Relaxed crystal structures

W2MoN6 (P-62m), relaxed in r2SCAN:
{"group": "P-62m", "cell": {"a": 5.04, "c": 3.886}, "sites": [["Mo", "1a", 0, 0, 0], ["W", "2c", "1/3", "2/3", 0], ["N", "6i", 0.3363, 0, 0.3187]]}

MoSiC2 (P63mc), relaxed in r2SCAN:
{"group": "P6_3mc", "cell": {"a": 2.988, "c": 10.688}, "sites": [["Mo", "2a", 0, 0, 0], ["C", "2b", "1/3", "2/3", 0.1455], ["C", "2b", "1/3", "2/3", 0.8842], ["Si", "2b", "1/3", "2/3", 0.717]]}

BeWMoN4 (R3m), relaxed in r2SCAN:
{"group": "R3m", "cell": {"a": 2.881, "c": 26.714}, "sites": [["N", "3a", 0, 0, 0], ["N", "3a", 0, 0, 0.0935], ["N", "3a", 0, 0, 0.1449], ["N", "3a", 0, 0, 0.2429], ["W", "3a", 0, 0, 0.7127], ["Mo", "3a", 0, 0, 0.5254], ["Be", "3a", 0, 0, 0.9409]]}

WMo2N6 (P-62m), relaxed in r2SCAN:
{"group": "P-62m", "cell": {"a": 5.037, "c": 3.88}, "sites": [["W", "1a", 0, 0, 0], ["Mo", "2c", "1/3", "2/3", 0], ["N", "6i", 0.3306, 0, 0.3195]]}

W2MoN6 (Cmcm), relaxed in r2SCAN:
{"group": "Cmcm", "cell": {"a": 8.746, "b": 5.05, "c": 7.734}, "sites": [["Mo", "4c", 0, 0.3333, 0.25], ["W", "8g", 0.3334, 0.3333, 0.25], ["N", "8f", 0, 0.9974, 0.0901], ["N", "16h", 0.1681, 0.5012, 0.0902]]}

W2MoN6 (I41/amd), relaxed in r2SCAN:
{"group": "I4_1/amd", "origin": 2, "cell": {"a": 6.007, "c": 25.476}, "sites": [["W", "8e", 0, 0.25, 0.2082], ["Mo", "4a", 0, 0.75, 0.125], ["N", "8d", 0, 0, 0.5], ["N", "16h", 0, 0.0004, 0.8335]]}

W2MoN6 (R32), relaxed in r2SCAN:
{"group": "R32", "cell": {"a": 5.039, "c": 11.657}, "sites": [["Mo", "3a", 0, 0, 0], ["W", "6c", 0, 0, 0.3331], ["N", "18f", 0.3354, -0.0008, 0.1063]]}

WMo2N6 (R32), relaxed in r2SCAN:
{"group": "R32", "cell": {"a": 5.037, "c": 11.64}, "sites": [["W", "3a", 0, 0, 0], ["Mo", "6c", 0, 0, 0.3336], ["N", "18f", 0.3314, 0.0008, 0.1065]]}

WMo2N6 (Cmcm), relaxed in r2SCAN:
{"group": "Cmcm", "cell": {"a": 8.742, "b": 5.047, "c": 7.723}, "sites": [["W", "4c", 0, 0.3333, 0.25], ["Mo", "8g", 0.3334, 0.3333, 0.25], ["N", "8f", 0, 0.0024, 0.0897], ["N", "16h", 0.1653, 0.4988, 0.0898]]}

WMo2N6 (P3m1), relaxed in r2SCAN:
{"group": "P3m1", "cell": {"a": 2.911, "c": 11.608}, "sites": [["W", "1b", "1/3", "2/3", 0], ["Mo", "1c", "2/3", "1/3", 0.3331], ["Mo", "1b", "1/3", "2/3", 0.6653], ["N", "1a", 0, 0, 0.1068], ["N", "1a", 0, 0, 0.2266], ["N", "1a", 0, 0, 0.4399], ["N", "1a", 0, 0, 0.5586], ["N", "1a", 0, 0, 0.772], ["N", "1a", 0, 0, 0.8929]]}
